Relaxed structures: CuPd(110) on SnO2(110) (rutile structure)

The metal film is strained to fit the substrate, and the learned potential PET-MAD placed it. DFT then relaxed the substrate's upper half and the film's two nearest planes, with the rest of the film rigid.

The substrate's slab alone (48 O and 24 Sn atoms), relaxed in r2SCAN+rVV10:
72
Lattice="-6.7118 3.1974 0 -6.7118 -9.5923 0 0 0 28.388" pbc="T T F"
O -10.069 -6.395 5.5
O -10.069 -3.197 5.5
O -3.357 -3.197 5.5
O -3.357 0 5.5
O -7.956 -7.994 6.657
O -12.18 -4.796 6.657
Sn -10.068 -4.796 6.672
O -7.956 -4.796 6.657
O -5.468 -4.796 6.657
Sn -3.356 -4.796 6.672
O -7.956 -1.599 6.657
O -5.468 -1.599 6.657
Sn -3.356 -1.599 6.672
O -1.244 -1.599 6.657
O -5.468 1.599 6.657
Sn -3.356 1.599 6.672
Sn -6.712 -6.395 6.886
Sn -6.712 -3.198 6.886
Sn -6.712 0 6.886
Sn 0 0 6.886
O -10.067 -6.395 8.12
O -10.067 -3.198 8.12
O -3.355 -3.198 8.12
O -3.355 0 8.12
O -6.712 -6.395 8.879
O -6.712 -3.197 8.879
O -6.712 0 8.879
O 0 0 8.879
O -8.764 -7.994 10.178
Sn -6.712 -7.994 10.178
Sn -10.068 -6.395 10.178
O -11.371 -4.796 10.178
O -8.764 -4.796 10.178
Sn -6.712 -4.796 10.178
O -4.66 -4.796 10.178
Sn -10.068 -3.197 10.178
Sn -3.356 -3.197 10.178
O -8.764 -1.599 10.178
Sn -6.712 -1.599 10.178
O -4.66 -1.599 10.178
O -2.052 -1.599 10.178
Sn -3.356 0 10.178
Sn -6.712 1.599 10.178
O -4.66 1.599 10.178
O -6.712 -6.395 11.476
O -6.712 -3.197 11.476
O -6.712 0 11.476
O 0 0 11.476
O -10.069 -6.395 12.235
O -10.069 -3.197 12.235
O -3.357 -3.197 12.235
O -3.357 0 12.235
Sn -6.713 -6.395 13.468
Sn -6.713 -3.197 13.468
Sn -6.713 0 13.468
Sn -0.001 0 13.468
O -7.957 -7.994 13.697
O -12.181 -4.796 13.698
Sn -10.069 -4.796 13.682
O -7.957 -4.796 13.697
O -5.469 -4.796 13.698
Sn -3.357 -4.796 13.682
O -7.957 -1.599 13.697
O -5.469 -1.599 13.698
Sn -3.357 -1.599 13.682
O -1.246 -1.599 13.697
O -5.469 1.599 13.698
Sn -3.357 1.599 13.682
O -10.068 -6.395 14.854
O -10.068 -3.197 14.854
O -3.357 -3.197 14.854
O -3.357 0 14.854

The strained film alone (28 Cu and 28 Pd atoms), relaxed in r2SCAN+rVV10:
56
Lattice="-6.7118 3.1974 0 -6.7118 -9.5923 0 0 0 28.388" pbc="T T F"
Pd -8.145 -8.336 17.146
Cu -10.062 -6.509 17.119
Cu -7.186 -6.052 17.119
Cu -4.31 -5.596 17.119
Pd -11.98 -4.682 17.146
Pd -9.104 -4.225 17.146
Pd -6.227 -3.769 17.146
Pd -3.351 -3.312 17.146
Cu -8.145 -1.942 17.119
Cu -5.268 -1.485 17.119
Cu -2.392 -1.028 17.119
Pd -7.186 0.342 17.146
Pd -4.31 0.799 17.146
Cu -6.227 2.626 17.119
Cu -6.707 -8.107 19.232
Pd -11.501 -6.737 19.229
Pd -8.624 -6.28 19.229
Pd -5.748 -5.823 19.229
Cu -10.542 -4.453 19.232
Cu -7.665 -3.996 19.232
Cu -4.789 -3.539 19.232
Pd -9.583 -2.169 19.229
Pd -6.706 -1.712 19.229
Pd -3.83 -1.256 19.229
Pd -0.953 -0.799 19.229
Cu -8.624 0.115 19.232
Cu -5.748 0.572 19.232
Cu -2.871 1.028 19.232
Pd -8.144 -8.336 21.346
Cu -10.061 -6.509 21.346
Cu -7.185 -6.052 21.346
Cu -4.308 -5.595 21.346
Pd -11.979 -4.682 21.346
Pd -9.103 -4.225 21.346
Pd -6.226 -3.768 21.346
Pd -3.35 -3.311 21.346
Cu -8.144 -1.941 21.346
Cu -5.267 -1.484 21.346
Cu -2.391 -1.028 21.346
Pd -7.185 0.343 21.346
Pd -4.308 0.8 21.346
Cu -6.226 2.627 21.346
Cu -6.705 -8.108 23.443
Pd -11.5 -6.737 23.443
Pd -8.623 -6.28 23.443
Pd -5.747 -5.824 23.443
Cu -10.541 -4.453 23.443
Cu -7.664 -3.997 23.443
Cu -4.788 -3.54 23.443
Pd -9.582 -2.169 23.443
Pd -6.705 -1.713 23.443
Pd -3.829 -1.256 23.443
Pd -0.952 -0.799 23.443
Cu -8.623 0.114 23.443
Cu -5.747 0.571 23.443
Cu -2.87 1.028 23.443
